Relaxed surfaces of BNGa15V48C15 (P1)

Miller indices refer to the conventional cell with roughly a = 11.9 Å, b = 7.9 Å, c = 10.1 Å, alpha = 90.0°, beta = 90.0°, gamma = 90.0°. A slab's termination, or an adsorbate's site, needn't be the most stable one. Unless it was free, the lattice is the bulk crystal's, which may come from another functional.

A (001) slab (2 B, 30 C, 30 Ga, 2 N and 96 V atoms), relaxed in r2SCAN with the first 80 atoms held:
160
Lattice="7.8804 0 0 -0.0011 11.9167 0 0 0 33.6233" pbc="T T F"
V 1.488 1.438 12.259
V 6.404 1.441 12.259
V 1.479 10.469 12.261
V 6.41 10.47 12.259
V 1.676 4.493 12.39
V 6.219 4.49 12.388
V 1.681 7.446 12.411
V 6.211 7.43 12.391
V 3.947 2.963 13.197
V 3.93 8.956 13.209
V 3.948 11.915 13.214
V 3.949 5.959 13.314
C 1.981 2.956 13.62
C 5.916 2.956 13.621
N 1.982 8.96 13.625
C 5.915 8.959 13.62
C 1.969 11.913 13.585
C 5.926 11.915 13.588
C 1.977 5.957 13.707
C 5.919 5.959 13.707
V 0.009 2.962 14.024
V 0.024 8.954 14.011
V 0.007 11.915 14.029
V 0.007 5.961 14.12
V 2.31 1.469 14.896
V 5.588 1.473 14.9
V 2.307 10.427 14.883
V 5.588 10.439 14.896
V 2.328 4.439 14.97
V 5.57 4.436 14.972
V 2.328 7.488 14.96
V 5.574 7.484 14.972
Ga 0.011 1.47 16.107
Ga 0.01 4.42 16.136
Ga 0.012 7.501 16.136
Ga 0.011 10.442 16.104
Ga 3.948 2.897 16.243
Ga 3.947 5.962 16.207
Ga 3.952 9.02 16.249
Ga 3.944 11.909 16.251
V 1.639 2.94 17.429
V 6.261 2.94 17.427
V 1.629 5.958 17.374
V 6.271 5.958 17.372
V 1.645 8.977 17.426
V 6.258 8.977 17.427
V 1.634 11.915 17.46
V 6.263 11.915 17.457
V 3.952 4.45 18.248
V 3.951 7.468 18.253
V 3.953 1.457 18.394
V 3.953 10.454 18.404
C 1.988 4.459 18.687
C 5.916 4.46 18.687
C 1.988 7.457 18.686
C 5.914 7.456 18.686
C 1.949 1.479 18.755
C 5.956 1.48 18.755
C 1.948 10.435 18.756
C 5.956 10.435 18.756
V 0.011 7.439 19.04
V 0.011 4.477 19.058
V 0.013 1.429 19.411
V 0.011 10.482 19.411
V 2.333 2.992 20.021
V 5.575 2.993 20.022
V 2.317 5.958 19.96
V 5.592 5.958 19.964
V 2.326 8.922 20.023
V 5.577 8.921 20.022
V 5.774 -0.001 20.119
V 2.132 11.913 20.122
Ga 3.954 1.449 21.238
Ga 0.015 3.132 21.196
Ga 0.02 5.967 21.178
Ga 0.01 8.773 21.187
Ga 3.953 10.462 21.24
B 0.015 11.914 21.164
Ga 3.954 4.511 21.278
Ga 3.95 7.408 21.28
V 6.45 2.906 7.437
V 1.088 5.954 7.415
V 6.37 5.952 7.37
V 6.45 9.014 7.428
V 1.403 0 7.484
V 6.843 0.002 7.534
V 1.03 2.842 7.494
V 1.033 9.076 7.483
V 3.963 4.396 8.26
V 3.961 7.521 8.252
V 3.942 1.429 8.388
C 1.965 4.418 8.412
C 1.965 7.497 8.403
V 3.939 10.483 8.385
C 5.927 7.475 8.545
C 1.944 1.456 8.636
C 5.938 1.467 8.638
C 5.929 4.44 8.559
C 1.941 10.459 8.633
C 5.937 10.45 8.632
V 0.005 4.478 9.049
V 0.004 7.438 9.03
V 7.875 1.429 9.369
V 7.874 10.486 9.365
V 2.315 5.961 9.676
V 2.345 3.01 9.83
V 2.336 8.904 9.825
V 5.599 5.963 9.853
V 5.572 8.907 9.939
V 5.571 3.007 9.95
V 5.687 11.913 10.02
V 2.133 11.912 10.07
Ga 3.927 1.479 11.148
Ga 0.036 5.969 11.136
Ga 0.016 8.778 11.138
Ga 3.927 10.429 11.149
B 0.001 11.915 11.136
Ga 0.021 3.128 11.152
Ga 3.919 4.54 11.153
Ga 3.915 7.384 11.155
V 1.484 1.422 22.356
V 6.426 1.424 22.359
V 1.474 10.486 22.352
V 6.427 10.486 22.358
V 1.696 4.512 22.49
V 6.217 4.511 22.492
V 1.698 7.422 22.504
V 6.21 7.408 22.494
V 3.958 2.964 23.28
V 3.946 8.953 23.293
V 3.959 11.913 23.33
V 3.963 5.959 23.435
C 1.993 2.961 23.716
C 5.923 2.961 23.72
N 1.997 8.955 23.705
C 5.932 8.956 23.713
C 1.95 11.912 23.707
C 5.966 11.913 23.714
C 1.982 5.958 23.855
C 5.938 5.96 23.86
V 0.018 2.972 23.981
V 0.047 8.945 23.965
V 0.02 5.961 24.267
V 0.018 11.914 24.312
V 2.333 10.403 24.934
V 2.328 1.485 24.956
V 5.584 1.489 24.962
V 2.326 7.516 25.047
V 5.591 10.417 24.96
V 2.326 4.421 25.066
V 5.592 4.42 25.074
V 5.607 7.509 25.072
Ga 0.018 1.696 26.234
Ga 0.032 10.207 26.235
Ga 3.953 2.898 26.328
Ga 0.021 4.33 26.266
Ga 3.956 5.977 26.319
Ga 0.038 7.592 26.272
Ga 3.962 9.017 26.34
Ga 3.95 11.9 26.256

A (010) slab (2 B, 30 C, 30 Ga, 2 N and 96 V atoms), relaxed in r2SCAN with the first 56 atoms held:
160
Lattice="10.0925 0 0 0.0005 11.9167 0 0 0 28.7178" pbc="T T F"
V 8.705 1.449 12.71
V 8.704 10.479 12.718
V 3.812 0.002 12.861
V 3.778 2.94 12.872
V 8.855 4.471 12.912
V 3.726 5.959 12.855
V 8.835 7.424 12.906
V 3.781 8.977 12.865
C 10.03 0.004 13.199
C 5.108 1.482 13.174
N 10.069 2.957 13.212
C 5.038 4.46 13.214
C 0.06 5.96 13.206
C 5.039 7.458 13.213
C 10.065 8.961 13.21
C 5.108 10.438 13.174
V 6.474 0.003 13.357
V 1.235 1.49 13.535
V 6.312 5.958 13.541
V 1.249 10.448 13.538
V 6.376 2.995 13.55
V 1.313 4.429 13.556
V 1.323 7.478 13.556
V 6.373 8.925 13.557
Ga 2.605 0.009 15.172
V 9.66 0.002 15.178
V 4.758 1.463 15.179
Ga 7.594 1.455 15.177
Ga 2.603 2.897 15.179
V 9.655 2.962 15.16
V 4.607 4.45 15.177
Ga 7.634 4.509 15.174
Ga 2.561 5.955 15.175
V 9.76 5.958 15.179
Ga 7.632 7.406 15.177
V 4.602 7.467 15.178
Ga 2.597 9.02 15.175
V 9.644 8.954 15.177
V 4.748 10.46 15.178
Ga 7.593 10.468 15.177
V 1.251 1.479 16.817
V 6.378 2.996 16.801
V 1.327 4.433 16.803
V 6.319 5.959 16.816
V 1.327 7.481 16.799
V 6.378 8.924 16.799
V 1.256 10.445 16.816
V 6.475 0.002 16.997
C 10.068 2.958 17.145
C 5.041 4.461 17.139
C 0.063 5.958 17.148
C 5.042 7.457 17.141
C 10.069 8.962 17.145
C 10.035 0.003 17.156
C 5.111 1.482 17.182
C 5.11 10.438 17.181
Ga 2.331 2.836 7.008
Ga 7.341 4.546 6.968
Ga 2.445 6.002 7.007
Ga 7.531 7.349 7.029
Ga 2.339 8.94 7.014
Ga 7.587 1.384 7.131
Ga 7.361 10.569 7.07
Ga 2.616 0.021 7.158
V 4.614 1.704 7.449
V 4.376 4.321 7.45
V 9.529 5.773 7.42
V 4.431 7.55 7.442
V 9.473 3.125 7.478
V 9.396 9.09 7.5
V 4.556 10.205 7.487
V 9.625 11.732 7.478
V 6.408 2.988 8.841
V 1.349 4.441 8.829
V 6.409 8.907 8.837
V 6.391 5.953 8.95
V 1.361 7.461 8.916
V 1.302 10.442 8.888
V 1.299 1.463 8.965
V 6.523 0.015 9.149
C 5.116 1.476 9.316
C 10.061 2.942 9.304
C 5.042 4.476 9.26
C 0.036 5.96 9.259
C 5.053 7.437 9.268
C 10.068 8.955 9.287
C 5.126 10.442 9.331
C 10.045 11.915 9.33
V 3.706 2.952 9.515
V 8.743 4.486 9.471
V 3.69 5.965 9.526
V 8.783 7.434 9.507
V 3.718 8.963 9.529
V 3.821 0.001 9.629
V 8.685 1.436 9.786
V 8.683 10.476 9.784
V 0.414 0.001 11.249
V 5.746 1.438 11.228
Ga 2.477 1.487 11.244
V 0.365 2.971 11.246
Ga 7.529 3.149 11.227
Ga 2.492 4.432 11.21
V 5.38 4.476 11.212
Ga 7.545 5.949 11.245
V 0.441 5.953 11.206
V 5.396 7.435 11.218
Ga 2.498 7.484 11.223
Ga 7.536 8.77 11.235
V 0.376 8.953 11.229
Ga 2.472 10.435 11.233
V 5.759 10.485 11.232
B 7.507 0.007 11.253
V 8.849 4.49 17.418
V 8.847 7.424 17.426
V 3.82 0.001 17.47
V 3.791 2.944 17.47
V 3.746 5.961 17.47
V 3.79 8.976 17.477
V 8.704 1.456 17.598
V 8.702 10.47 17.592
V 0.289 0.003 19.145
B 7.578 0.009 19.077
V 5.761 1.437 19.134
Ga 2.459 1.457 19.082
Ga 7.549 3.161 19.077
Ga 2.495 4.437 19.079
Ga 7.531 5.946 19.083
Ga 2.487 7.483 19.088
Ga 7.564 8.766 19.082
Ga 2.45 10.459 19.092
V 5.776 10.487 19.13
V 0.336 2.969 19.156
V 5.33 4.475 19.186
V 0.397 5.955 19.184
V 5.352 7.447 19.185
V 0.329 8.951 19.154
V 8.7 10.476 20.545
V 8.702 1.465 20.552
V 3.831 0.002 20.67
V 3.746 2.949 20.72
V 3.69 5.956 20.74
V 3.764 8.968 20.701
V 8.819 4.488 20.77
V 8.799 7.393 20.756
V 6.456 0.01 21.093
C 9.966 0.006 21.219
C 5.052 1.483 21.178
N 10.011 2.973 21.202
C 10 8.952 21.237
C 5.063 10.439 21.171
V 1.171 1.52 21.253
V 6.306 3.015 21.265
V 1.259 4.439 21.264
C 4.951 4.463 21.298
V 6.264 5.96 21.279
C 10.074 5.96 21.313
V 1.264 7.474 21.297
C 4.961 7.459 21.292
V 6.324 8.912 21.277
V 1.184 10.439 21.292
